Relaxed crystal structures

MgBe3S4 (I-42m), relaxed in HSE06:
{"group": "I-42m", "cell": {"a": 5.082, "c": 10.015}, "sites": [["Mg", "2a", 0, 0, 0], ["Be", "2b", 0, 0, 0.5], ["Be", "4d", 0, 0.5, 0.25], ["S", "8i", 0.2739, 0.2739, 0.1346]]}

Mg3BeS4 (Pmn21), relaxed in HSE06:
{"group": "Pmn2_1", "cell": {"a": 7.762, "b": 6.718, "c": 6.249}, "sites": [["Be", "2a", 0, 0.8284, 0], ["Mg", "2a", 0, 0.1543, 0.4954], ["Mg", "4b", 0.2474, 0.3288, -0.0022], ["S", "2a", 0, 0.8227, 0.339], ["S", "2a", 0, 0.1289, 0.8887], ["S", "4b", 0.2722, 0.3209, 0.39]]}

Mg3BeS4 (I-42m), relaxed in HSE06:
{"group": "I-42m", "cell": {"a": 5.482, "c": 10.841}, "sites": [["Be", "2a", 0, 0, 0], ["Mg", "2b", 0, 0, 0.5], ["Mg", "4d", 0, 0.5, 0.25], ["S", "8i", 0.2251, 0.2251, 0.1148]]}

MgBe3S4 (Pmn21), relaxed in HSE06:
{"group": "Pmn2_1", "cell": {"a": 7.171, "b": 6.182, "c": 5.834}, "sites": [["Mg", "2a", 0, 0.8368, 0], ["Be", "2a", 0, 0.1818, 0.503], ["Be", "4b", 0.2509, 0.3382, 0.0028], ["S", "2a", 0, 0.8442, 0.417], ["S", "2a", 0, 0.2061, 0.8654], ["S", "4b", 0.2272, 0.3489, 0.3646]]}

MgBe3S4 (P63mc), relaxed in HSE06:
{"group": "P6_3mc", "cell": {"a": 7.165, "c": 5.846}, "sites": [["Mg", "2b", "1/3", "2/3", 0], ["Be", "6c", 0.1611, 0.8389, 0.4978], ["S", "2b", "1/3", "2/3", 0.4125], ["S", "6c", 0.1533, 0.8467, 0.86]]}

MgBe3S4 (P3m1), relaxed in HSE06:
{"group": "P3m1", "cell": {"a": 3.522, "c": 11.615}, "sites": [["Mg", "1c", "2/3", "1/3", 0.148], ["Be", "1b", "1/3", "2/3", 0.4254], ["Be", "1a", 0, 0, 0.6647], ["Be", "1b", "1/3", "2/3", 0.904], ["S", "1a", 0, 0, -0.0292], ["S", "1b", "1/3", "2/3", 0.2481], ["S", "1a", 0, 0, 0.4858], ["S", "1b", "1/3", "2/3", 0.726]]}
